Relaxed point defects in Hf4Ru7As6 (Im-3m)

Each is one defect in a periodic cell, named by the atoms that it adds and removes. Nearby atoms may have rearranged, and its site needn't be the most stable one. Unless it was free, the lattice is the bulk crystal's, which may come from another functional.

One interstitial O atom (As24Hf16ORu28), relaxed in r2SCAN with the lattice free:
69
Lattice="-0.0386 -8.1718 -8.0582 8.1718 0.0386 8.0582 -16.4207 -16.4207 -16.1164" pbc="T T T"
Ru -12.392 -20.528 -20.126
Hf -10.311 -18.448 -18.113
As -12.373 -20.51 -17.618
As -8.572 -22.113 -16.125
Ru -10.372 -20.494 -16.125
Ru -12.357 -18.509 -16.125
As -13.976 -16.708 -16.126
Ru -8.266 -16.402 -16.125
Ru -8.247 -20.517 -14.206
Ru -12.381 -16.384 -14.206
Hf -10.311 -18.448 -14.138
Hf -6.153 -14.289 -14.018
As -8.235 -16.372 -13.59
As -6.783 -20.454 -12.145
Ru -8.26 -18.429 -12.144
Ru -10.293 -16.397 -12.144
As -12.318 -14.919 -12.145
Ru -6.21 -16.376 -12.042
As -4.146 -14.881 -12.047
Ru -8.239 -14.347 -12.042
As -6.744 -12.282 -12.047
As -8.237 -16.374 -10.593
Hf -6.169 -18.504 -10.181
Hf -10.368 -14.306 -10.181
Hf -6.032 -14.168 -10.14
Ru -4.209 -16.345 -9.987
Ru -8.209 -12.345 -9.987
As -4.033 -12.169 -9.61
As -2.644 -16.362 -8.067
O -6.05 -14.186 -8.067
Ru -3.928 -14.242 -8.067
Ru -2.043 -12.248 -8.067
Ru -6.106 -12.065 -8.067
As -8.226 -10.781 -8.067
Ru -4.112 -10.179 -8.067
Ru -0.197 -8.334 -8.067
As -4.033 -12.169 -6.525
Hf -1.961 -10.098 -6.159
Hf -2.042 -14.307 -6.073
Hf -6.171 -10.178 -6.073
Hf -6.032 -14.168 -5.994
Ru -0.055 -12.269 -6.021
Hf 2.041 -10.294 -5.954
Ru -4.132 -8.192 -6.021
Hf -2.158 -6.096 -5.954
As -0.027 -8.163 -5.542
Ru 2 -8.166 -4.092
Ru -0.029 -6.136 -4.092
Ru -4.143 -4.146 -4.067
As -1.579 -12.241 -4.026
Ru -0.05 -10.219 -3.99
As -4.104 -9.715 -4.026
Ru -2.083 -8.186 -3.99
As -0.025 -8.161 -2.545
Ru 4.04 -8.153 -2.056
Hf 2.058 -6.079 -2.117
Ru -0.017 -4.097 -2.056
Hf 2.001 -10.14 -2.004
Hf -2.003 -6.136 -2.004
As 2.516 -8.117 -0.009
As 5.509 -8.103 -0.009
Ru 4.025 -6.12 -0.009
As 0.019 -5.62 -0.009
Ru 2.016 -4.111 -0.009
As 0.033 -2.628 -0.009
As 4.047 -4.089 1.483
As 6.632 -4.03 4.008
As 4.106 -1.505 4.008
Hf 6.249 -1.887 6.14
